Relaxed structures: Fm-3m Pb(100) on C2/m Sb2AsS2(20-1)

7 cells of Pb(100) on 2 of Sb2AsS2(20-1), with [01-3] along [010]; the film is strained by +4.9% and −0.2% in the plane and −4.1% along its normal. The learned potential PET-MAD placed the film on the substrate, for up to three pairs of terminations. DFT then relaxed up to 6 Å on each side of the interface, with the rest of the substrate held and the rest of the film rigid, and the same atoms of each slab alone.

The interface (20 As, 35 Pb, 40 S and 40 Sb atoms), relaxed in r2SCAN+rVV10:
135
Lattice="-7.8869 0 0 -1.9717 -11.4368 0 0 0 50.4" pbc="T T F"
Sb -7.893 -8.2 6.756
Sb -3.95 -8.2 6.756
S -5.915 -11.092 6.936
S -1.972 -11.092 6.936
As -5.921 -6.39 6.954
As -1.978 -6.39 6.954
Sb -5.914 -1.645 6.952
Sb -1.971 -1.645 6.952
S -7.887 -3.494 7.194
S -3.943 -3.494 7.194
S -7.886 -8.929 9.109
S -3.943 -8.929 9.109
Sb -5.916 -10.781 9.348
Sb -1.972 -10.781 9.348
As -5.921 -6.025 9.349
As -1.978 -6.025 9.349
S -5.912 -1.34 9.373
S -1.968 -1.34 9.373
Sb -7.892 -4.206 9.575
Sb -3.949 -4.206 9.575
Sb -5.915 -8.101 12.129
Sb -1.972 -8.101 12.129
S -7.887 -10.997 12.368
S -3.944 -10.997 12.368
As -7.887 -6.279 12.379
As -3.944 -6.279 12.379
Sb -7.887 -1.567 12.386
Sb -3.944 -1.567 12.386
S -5.915 -3.412 12.646
S -1.972 -3.412 12.646
S -5.915 -8.813 14.528
S -1.972 -8.813 14.528
Sb -7.887 -10.658 14.788
Sb -3.944 -10.658 14.788
As -7.887 -5.946 14.795
As -3.944 -5.946 14.795
S -7.887 -1.228 14.806
S -3.944 -1.228 14.806
Sb -5.915 -4.123 15.045
Sb -1.972 -4.123 15.045
Sb -7.887 -7.989 17.563
Sb -3.944 -7.989 17.563
S -5.915 -10.884 17.803
S -1.972 -10.884 17.803
As -5.915 -6.167 17.814
As -1.972 -6.167 17.814
Sb -5.915 -1.454 17.82
Sb -1.972 -1.454 17.82
S -7.887 -3.299 18.08
S -3.944 -3.299 18.08
S -7.887 -8.7 19.963
S -3.944 -8.7 19.963
Sb -5.915 -10.545 20.223
Sb -1.972 -10.545 20.223
As -5.915 -5.833 20.229
As -1.972 -5.833 20.229
S -5.915 -1.115 20.24
S -1.972 -1.115 20.24
Sb -7.887 -4.011 20.48
Sb -3.944 -4.011 20.48
Sb -5.915 -7.876 22.998
Sb -1.972 -7.876 22.998
S -7.887 -10.772 23.237
S -3.944 -10.772 23.237
As -7.887 -6.054 23.248
As -3.944 -6.054 23.248
Sb -7.887 -1.342 23.255
Sb -3.943 -1.342 23.255
S -5.915 -3.187 23.515
S -1.972 -3.187 23.515
S -5.915 -8.588 25.397
S -1.972 -8.588 25.397
Sb -7.887 -10.433 25.657
Sb -3.944 -10.433 25.657
As -7.887 -5.721 25.664
As -3.944 -5.721 25.664
S -7.887 -1.003 25.675
S -3.944 -1.003 25.675
Sb -5.915 -3.898 25.914
Sb -1.972 -3.898 25.914
Sb -7.893 -7.712 28.435
Sb -3.934 -7.725 28.47
S -5.918 -10.626 28.648
S -1.998 -10.636 28.679
As -5.911 -5.921 28.678
As -1.966 -5.902 28.713
Sb -5.969 -1.188 28.675
Sb -2.01 -1.137 28.687
S -7.887 -3.019 28.926
S -3.963 -3.033 28.934
S -7.923 -8.447 30.872
S -3.96 -8.431 30.905
Sb -6.005 -10.351 31.102
Sb -2.062 -10.282 31.129
As -5.908 -5.591 31.126
S -5.926 -0.871 31.139
As -1.933 -5.556 31.159
S -2.002 -0.859 31.151
Sb -3.939 -3.751 31.306
Sb -7.843 -3.703 31.341
Pb -3.228 -7.006 33.933
Pb -8.148 -8.495 34.085
Pb -6.485 -5.53 34.246
Pb -4.71 -1.944 34.199
Pb -4.989 -10.293 34.302
Pb -1.657 -3.719 34.335
Pb -7.821 -0.434 34.272
Pb -4.087 -4.602 36.414
Pb -7.428 -10.985 36.501
Pb -2.588 -9.385 36.46
Pb -5.705 -7.838 36.476
Pb -8.888 -6.201 36.537
Pb -7.107 -2.912 36.465
Pb -2.33 -1.259 36.54
Pb -5.016 -10.258 38.813
Pb -8.114 -8.624 38.813
Pb -3.325 -6.99 38.813
Pb -6.424 -5.356 38.813
Pb -1.635 -3.722 38.813
Pb -4.734 -2.088 38.813
Pb -7.832 -0.455 38.813
Pb -7.415 -11.073 41.287
Pb -2.626 -9.439 41.287
Pb -5.725 -7.805 41.287
Pb -8.823 -6.171 41.287
Pb -4.035 -4.538 41.287
Pb -7.133 -2.904 41.287
Pb -2.345 -1.27 41.287
Pb -5.016 -10.257 43.563
Pb -8.114 -8.624 43.563
Pb -3.326 -6.99 43.563
Pb -6.424 -5.356 43.563
Pb -1.636 -3.722 43.563
Pb -4.734 -2.088 43.563
Pb -7.833 -0.454 43.563

The slab of C2/m Sb2AsS2(20-1) alone (20 As, 40 S and 40 Sb atoms), relaxed in r2SCAN+rVV10:
100
Lattice="-7.8869 0 0 -1.9717 -11.4368 0 0 0 38.4" pbc="T T F"
Sb -7.893 -8.2 6.941
Sb -3.95 -8.2 6.941
S -5.915 -11.092 7.12
S -1.972 -11.092 7.12
As -5.921 -6.39 7.139
As -1.978 -6.39 7.139
Sb -5.914 -1.645 7.137
Sb -1.971 -1.645 7.137
S -7.887 -3.494 7.378
S -3.943 -3.494 7.378
S -7.886 -8.929 9.293
S -3.943 -8.929 9.293
Sb -5.916 -10.781 9.532
Sb -1.972 -10.781 9.532
As -5.921 -6.025 9.534
As -1.978 -6.025 9.534
S -5.912 -1.34 9.557
S -1.968 -1.34 9.557
Sb -7.892 -4.206 9.76
Sb -3.949 -4.206 9.76
Sb -5.915 -8.101 12.313
Sb -1.972 -8.101 12.313
S -7.887 -10.997 12.553
S -3.944 -10.997 12.553
As -7.887 -6.279 12.564
As -3.944 -6.279 12.564
Sb -7.887 -1.567 12.571
Sb -3.944 -1.567 12.571
S -5.915 -3.412 12.831
S -1.972 -3.412 12.831
S -5.915 -8.813 14.713
S -1.972 -8.813 14.713
Sb -7.887 -10.658 14.973
Sb -3.944 -10.658 14.973
As -7.887 -5.946 14.979
As -3.944 -5.946 14.979
S -7.887 -1.228 14.991
S -3.944 -1.228 14.991
Sb -5.915 -4.123 15.23
Sb -1.972 -4.123 15.23
Sb -7.887 -7.989 17.748
Sb -3.944 -7.989 17.748
S -5.915 -10.884 17.988
S -1.972 -10.884 17.988
As -5.915 -6.167 17.999
As -1.972 -6.167 17.999
Sb -5.915 -1.454 18.005
Sb -1.972 -1.454 18.005
S -7.887 -3.299 18.265
S -3.944 -3.299 18.265
S -7.887 -8.7 20.148
S -3.944 -8.7 20.148
Sb -5.915 -10.545 20.407
Sb -1.972 -10.545 20.407
As -5.915 -5.833 20.414
As -1.972 -5.833 20.414
S -5.915 -1.115 20.425
S -1.972 -1.115 20.425
Sb -7.887 -4.011 20.665
Sb -3.944 -4.011 20.665
Sb -5.915 -7.876 23.182
Sb -1.972 -7.876 23.182
S -7.887 -10.772 23.422
S -3.944 -10.772 23.422
As -7.887 -6.054 23.433
As -3.944 -6.054 23.433
Sb -7.887 -1.342 23.44
Sb -3.943 -1.342 23.44
S -5.915 -3.187 23.7
S -1.972 -3.187 23.7
S -5.915 -8.588 25.582
S -1.972 -8.588 25.582
Sb -7.887 -10.433 25.842
Sb -3.944 -10.433 25.842
As -7.887 -5.721 25.848
As -3.944 -5.721 25.848
S -7.887 -1.003 25.86
S -3.944 -1.003 25.86
Sb -5.915 -3.898 26.099
Sb -1.972 -3.898 26.099
Sb -7.884 -7.76 28.633
Sb -3.941 -7.76 28.633
S -5.913 -10.654 28.874
S -1.969 -10.655 28.874
As -5.913 -5.943 28.886
As -1.97 -5.943 28.886
Sb -5.907 -1.205 28.888
Sb -1.964 -1.205 28.888
S -7.883 -3.066 29.136
S -3.939 -3.066 29.135
S -7.885 -8.49 31.018
S -3.942 -8.49 31.017
Sb -5.914 -10.332 31.284
Sb -1.971 -10.332 31.284
As -5.913 -5.62 31.298
As -1.969 -5.62 31.298
S -5.911 -0.882 31.296
S -1.968 -0.883 31.296
Sb -7.885 -3.796 31.488
Sb -3.942 -3.796 31.487

The strained slab of Fm-3m Pb(100) alone (35 Pb atoms), relaxed in r2SCAN+rVV10:
35
Lattice="-7.8869 0 0 -1.9717 -11.4368 0 0 0 23.04" pbc="T T F"
Pb -5.097 -10.36 6.922
Pb -8.108 -8.526 6.916
Pb -1.639 -3.737 6.9
Pb -4.705 -1.945 6.93
Pb -7.898 -0.521 6.922
Pb -3.216 -6.95 6.983
Pb -6.606 -5.416 6.963
Pb -2.65 -9.485 9.083
Pb -5.716 -7.817 9.137
Pb -4.072 -4.502 9.084
Pb -7.145 -2.89 9.12
Pb -7.457 -11.028 9.17
Pb -2.363 -1.296 9.209
Pb -8.846 -6.164 9.257
Pb -5.038 -10.254 11.517
Pb -8.136 -8.62 11.517
Pb -3.348 -6.987 11.517
Pb -6.446 -5.353 11.517
Pb -1.658 -3.719 11.517
Pb -4.756 -2.085 11.517
Pb -7.855 -0.451 11.517
Pb -7.437 -11.069 13.99
Pb -2.649 -9.436 13.99
Pb -5.747 -7.802 13.99
Pb -8.846 -6.168 13.99
Pb -4.057 -4.534 13.99
Pb -7.156 -2.9 13.99
Pb -2.367 -1.266 13.99
Pb -5.038 -10.254 16.266
Pb -8.137 -8.62 16.266
Pb -3.348 -6.986 16.266
Pb -6.447 -5.353 16.266
Pb -1.658 -3.719 16.266
Pb -4.757 -2.085 16.266
Pb -7.855 -0.451 16.266
